Relaxed crystal structures

Tl3AgCr4O14 (C2/c), relaxed in r2SCAN+rVV10:
{"group": "C2/c", "cell": {"a": 10.169, "b": 10.238, "c": 13.322, "beta": 106.96}, "sites": [["Tl", "4e", 0, 0.0269, 0.25], ["Tl", "8f", 0.073, 0.3228, 0.0078], ["Ag", "4e", 0, 0.4342, 0.25], ["Cr", "8f", 0.1977, 0.0736, 0.5438], ["Cr", "8f", 0.2048, 0.2686, 0.743], ["O", "8f", 0.1293, 0.2508, 0.2185], ["O", "8f", 0.1347, 0.436, 0.4158], ["O", "8f", 0.136, 0.0715, 0.0322], ["O", "8f", 0.1386, 0.161, 0.6373], ["O", "8f", 0.1486, 0.1478, 0.4333], ["O", "8f", 0.1463, 0.2238, 0.8377], ["O", "8f", 0.1632, 0.4184, 0.7089]]}

TlCr3O8 (C2/m), relaxed in r2SCAN+rVV10:
{"group": "C2/m", "cell": {"a": 8.426, "b": 5.449, "c": 7.683, "beta": 96.65}, "sites": [["Tl", "2c", 0, 0, 0.5], ["Cr", "2a", 0, 0, 0], ["Cr", "4i", 0.3813, 0, 0.2004], ["O", "4i", 0.229, 0, 0.0475], ["O", "4i", 0.3263, 0, 0.3928], ["O", "8j", 0.4912, 0.2517, 0.18]]}

TlCrTe2 (P-3m1), relaxed in r2SCAN+rVV10:
{"group": "P-3m1", "cell": {"a": 4.078, "c": 7.893}, "sites": [["Tl", "1b", 0, 0, 0.5], ["Cr", "1a", 0, 0, 0], ["Te", "2d", "1/3", "2/3", 0.1847]]}

TlMn2CrO6 (Cmcm), relaxed in r2SCAN+rVV10:
{"group": "Cmcm", "cell": {"a": 8.547, "b": 4.936, "c": 13.179}, "sites": [["Tl", "4c", 0, 0.6786, 0.25], ["Cr", "4a", 0, 0, 0], ["Mn", "8e", 0.3329, 0, 0], ["O", "8f", 0, 0.3448, 0.0756], ["O", "16h", 0.1721, 0.8273, 0.0757]]}

Tl2MnCr2O6 (C2/c), relaxed in r2SCAN+rVV10:
{"group": "C2/c", "cell": {"a": 4.996, "b": 8.7, "c": 15.294, "beta": 97.03}, "sites": [["Tl", "8f", 0.7297, 0.0842, 0.4411], ["Mn", "4e", 0, 0.0842, 0.25], ["Cr", "4e", 0, 0.4158, 0.25], ["Cr", "4e", 0, 0.753, 0.25], ["O", "8f", 0.3517, 0.0841, 0.3168], ["O", "8f", 0.8638, 0.2435, 0.3174], ["O", "8f", 0.8625, 0.9255, 0.3175]]}

TlMn2CrO6 (P-1), relaxed in r2SCAN+rVV10:
{"group": "P-1", "cell": {"a": 4.999, "b": 4.968, "c": 12.159, "alpha": 82.26, "beta": 93.99, "gamma": 120.21}, "sites": [["Tl", "2i", 0.666, 0.86, 0.4246], ["Cr", "2i", -0.0034, 0.9404, 0.1821], ["Mn", "2i", 0.3283, 0.6041, 0.1821], ["Mn", "2i", 0.6647, 0.2767, 0.1822], ["O", "2i", 0.3416, 0.9123, 0.2679], ["O", "2i", -0.008, 0.2504, 0.2688], ["O", "2i", 0.6537, 0.5738, 0.2687], ["O", "2i", 0.6533, 0.9652, 0.1062], ["O", "2i", -0.0004, 0.6215, 0.1057], ["O", "2i", 0.3434, 0.3092, 0.1057]]}

TlCrO2 (P21/m), relaxed in r2SCAN+rVV10:
{"group": "P2_1/m", "cell": {"a": 5.086, "b": 5.795, "c": 8.593, "beta": 96.2}, "sites": [["Tl", "2e", 0.5094, 0.75, 0.3407], ["Tl", "2e", 0.9341, 0.25, 0.3417], ["Cr", "2a", 0, 0, 0], ["Cr", "2e", 0.4972, 0.25, 0.0091], ["O", "2e", 0.1848, 0.25, 0.1254], ["O", "2e", 0.1972, 0.75, 0.1172], ["O", "4f", 0.6907, -0.0019, 0.1263]]}

TlMnCrO4 (P1), relaxed in r2SCAN+rVV10:
{"group": "P1", "cell": {"a": 4.987, "b": 4.99, "c": 14.112, "alpha": 89.85, "beta": 90.66, "gamma": 120.07}, "sites": [["Tl", "1a", 0.6667, 0, 0.229], ["Tl", "1a", -0.0186, 0.327, 0.6975], ["Tl", "1a", 0.6553, 0.6613, 0.8124], ["Mn", "1a", 0.0059, 0.0024, 0.0126], ["Cr", "1a", 0.3324, 0.6659, 0.0118], ["Cr", "1a", 0.6703, 0.3337, 0.0119], ["Cr", "1a", -0.0285, -0.0026, 0.4813], ["Mn", "1a", 0.3051, 0.6657, 0.4812], ["Mn", "1a", 0.6365, 0.3316, 0.4815], ["O", "1a", 0.3294, 0.0028, 0.0828], ["O", "1a", 0.0029, 0.3198, 0.0831], ["O", "1a", 0.6852, 0.682, 0.0822], ["O", "1a", 0.6776, -0.0033, 0.9377], ["O", "1a", -0.0041, 0.6769, 0.937], ["O", "1a", 0.3285, 0.3278, 0.9374], ["O", "1a", 0.3132, -0.0027, 0.414], ["O", "1a", -0.0318, 0.3426, 0.4141], ["O", "1a", 0.6231, 0.6521, 0.4141], ["O", "1a", 0.6333, 0.0024, 0.5528], ["O", "1a", -0.0262, 0.6538, 0.5529], ["O", "1a", 0.314, 0.3424, 0.5528]]}

TlAlCr2O8 (C2/m), relaxed in r2SCAN+rVV10:
{"group": "C2/m", "cell": {"a": 8.448, "b": 5.369, "c": 7.659, "beta": 95.78}, "sites": [["Tl", "2c", 0, 0, 0.5], ["Al", "2a", 0, 0, 0], ["Cr", "4i", 0.3762, 0, 0.2002], ["O", "4i", 0.2214, 0, 0.0546], ["O", "4i", 0.3259, 0, 0.3961], ["O", "8j", 0.4836, 0.2547, 0.1739]]}

TlAl5Cr2O12 (R-3), relaxed in r2SCAN+rVV10:
{"group": "R-3", "cell": {"a": 4.812, "c": 61.682}, "sites": [["Tl", "6c", 0, 0, 0.1489], ["Cr", "6c", 0, 0, 0.7705], ["Cr", "6c", 0, 0, 0.4431], ["Al", "6c", 0, 0, 0.3373], ["Al", "6c", 0, 0, 0.0307], ["Al", "6c", 0, 0, 0.7056], ["Al", "6c", 0, 0, 0.3991], ["Al", "6c", 0, 0, 0.0735], ["O", "18f", 0.361, 0.3334, 0.0174], ["O", "18f", 0.3058, -0.0001, 0.0522], ["O", "18f", 0.0305, 0.673, 0.0869], ["O", "18f", 0.9967, 0.3664, 0.1225]]}

TlMn2Cr2O8 (Cmcm), relaxed in r2SCAN+rVV10:
{"group": "Cmcm", "cell": {"a": 5.74, "b": 9.969, "c": 13.1}, "sites": [["Tl", "4c", 0, 0.3346, 0.25], ["Cr", "4a", 0, 0, 0], ["Cr", "4b", 0, 0.5, 0], ["Mn", "8d", 0.25, 0.25, 0], ["O", "8f", 0, 0.1702, 0.0742], ["O", "8f", 0, 0.6698, 0.0742], ["O", "16h", 0.2469, 0.4135, 0.0735]]}

TlMnCrO4 (P21/m), relaxed in r2SCAN+rVV10:
{"group": "P2_1/m", "cell": {"a": 5.006, "b": 5.745, "c": 6.717, "beta": 102.55}, "sites": [["Tl", "2e", 0.2874, 0.25, 0.4842], ["Mn", "2a", 0, 0, 0], ["Cr", "2e", 0.5005, 0.25, 0.0008], ["O", "2e", 0.8865, 0.25, 0.1526], ["O", "2e", 0.8866, 0.75, 0.1505], ["O", "4f", 0.3655, 0.0007, 0.154]]}

TlMnCrO4 (Pmmn), relaxed in r2SCAN+rVV10:
{"group": "Pmmn", "origin": 2, "cell": {"a": 5.738, "b": 13.08, "c": 5.003}, "sites": [["Tl", "2a", 0.25, 0.25, 0.1324], ["Tl", "2b", 0.25, 0.75, 0.4574], ["Mn", "4c", 0, 0, 0], ["Cr", "4e", 0.25, 0.002, 0.5007], ["O", "4e", 0.25, 0.0767, 0.8424], ["O", "4e", 0.25, 0.9246, 0.159], ["O", "8g", -0.0014, 0.0773, 0.3211]]}

TlMn2CrO6 (Cm), relaxed in r2SCAN+rVV10:
{"group": "Cm", "cell": {"a": 4.935, "b": 8.543, "c": 6.762, "beta": 103.31}, "sites": [["Tl", "2a", 0.832, 0, 0.483], ["Cr", "2a", -0.0001, 0, -0.0117], ["Mn", "4b", -0.0029, 0.333, -0.0171], ["O", "2a", 0.3921, 0, 0.1362], ["O", "4b", 0.8721, 0.1728, 0.1362], ["O", "2a", 0.6071, 0, 0.8332], ["O", "4b", 0.1215, 0.1717, 0.8328]]}

Tl2MnCr2O6 (P21/c), relaxed in r2SCAN+rVV10:
{"group": "P2_1/a", "cell": {"a": 5.049, "b": 8.701, "c": 6.715, "beta": 103.33}, "sites": [["Tl", "4e", 0.2675, 0.1315, 0.4991], ["Mn", "2a", 0, 0, 0], ["Cr", "4e", 0.0006, 0.3334, 0.0038], ["O", "4e", 0.3693, -0.0015, 0.1546], ["O", "4e", 0.8858, 0.1603, 0.1586], ["O", "4e", 0.8867, 0.8381, 0.1516]]}

Tl2MnCr2O6 (Pnma), relaxed in r2SCAN+rVV10:
{"group": "Pnma", "cell": {"a": 5.052, "b": 13.047, "c": 8.729}, "sites": [["Tl", "4c", 0.127, 0.25, 0.1343], ["Tl", "4c", 0.5904, 0.25, 0.873], ["Mn", "4a", 0, 0, 0], ["Cr", "8d", -0.0003, 0.002, 0.3316], ["O", "8d", 0.3236, 0.0758, -0.0015], ["O", "8d", 0.8367, 0.0796, 0.1596], ["O", "8d", 0.84, 0.0763, 0.8384]]}
